Relaxed surfaces of Zr6N (P-31m)

Miller indices refer to the conventional cell with roughly a = 5.7 Å, c = 5.2 Å. A slab's termination, or an adsorbate's site, needn't be the most stable one. Unless it was free, the lattice is the bulk crystal's, which may come from another functional.

A (0001) slab (3 N and 18 Zr atoms), relaxed in r2SCAN+rVV10:
21
Lattice="5.6691 0 0 -2.8345 4.9096 0 0 0 27.9004" pbc="T T F"
Zr 3.857 0 7.525
Zr 0.906 1.569 7.525
Zr -1.929 3.34 7.525
N 0 0 8.796
Zr 1.86 0 10.03
Zr -0.93 1.611 10.03
Zr 1.905 3.299 10.03
Zr 3.821 0 12.675
Zr 0.924 1.6 12.675
Zr -1.91 3.309 12.675
N 0 0 13.95
Zr 1.848 0 15.226
Zr -0.924 1.6 15.226
Zr 1.91 3.309 15.226
Zr 3.809 0 17.871
Zr 0.93 1.611 17.871
Zr -1.905 3.299 17.871
N 0 0 19.105
Zr 1.812 0 20.375
Zr -0.906 1.569 20.375
Zr 1.929 3.34 20.375

A (0001) slab with Zr12 beyond the crystal's formula (4 N and 36 Zr atoms), relaxed in r2SCAN+rVV10:
40
Lattice="5.6691 0 0 0 9.8191 0 0 0 27.9004" pbc="T T F"
Zr 0.862 1.582 7.533
Zr 0.862 8.237 7.533
Zr 3.816 0 7.596
Zr 0.922 4.91 7.627
Zr 3.799 3.299 7.664
Zr 3.799 6.52 7.664
N 5.667 0 8.807
Zr 1.861 0 10.027
Zr 1.871 3.26 10.015
Zr 1.871 6.559 10.015
Zr 4.763 1.606 10.062
Zr 4.718 4.91 10.089
Zr 4.763 8.213 10.062
Zr 3.821 0 12.685
Zr 0.928 1.604 12.663
Zr 3.755 3.308 12.689
Zr 0.99 4.91 12.659
Zr 3.755 6.512 12.689
Zr 0.928 8.215 12.663
N 0 0 13.95
N 2.835 4.91 13.95
Zr 1.848 0 15.215
Zr 4.741 1.604 15.238
Zr 1.914 3.308 15.212
Zr 4.679 4.91 15.242
Zr 1.914 6.512 15.212
Zr 4.741 8.215 15.238
Zr 0.906 1.606 17.839
Zr 0.951 4.91 17.811
Zr 0.906 8.213 17.839
Zr 3.808 0 17.874
Zr 3.798 3.26 17.886
Zr 3.798 6.559 17.886
N 0.002 0 19.093
Zr 1.87 3.299 20.237
Zr 1.87 6.52 20.237
Zr 1.853 0 20.305
Zr 4.747 4.91 20.274
Zr 4.807 1.582 20.368
Zr 4.807 8.237 20.368

A (0001) slab with Zr12 beyond the crystal's formula (1 N and 18 Zr atoms), relaxed in r2SCAN+rVV10:
19
Lattice="5.6691 0 0 -2.8345 4.9096 0 0 0 27.9004" pbc="T T F"
Zr 0.947 1.633 7.647
Zr 0.945 4.906 7.636
Zr -1.887 3.27 7.651
Zr 1.899 0.001 10.05
Zr 4.725 1.626 10.046
Zr 1.884 3.278 10.048
Zr 3.818 0.001 12.673
Zr 0.922 1.604 12.671
Zr 3.754 3.309 12.671
N 0 0 13.95
Zr -0.92 1.601 15.229
Zr 1.913 3.305 15.23
Zr -0.983 4.908 15.227
Zr 0.951 1.632 17.852
Zr -1.89 3.283 17.854
Zr 0.936 4.909 17.851
Zr -0.947 1.64 20.249
Zr 1.89 0.003 20.264
Zr 1.888 3.277 20.253
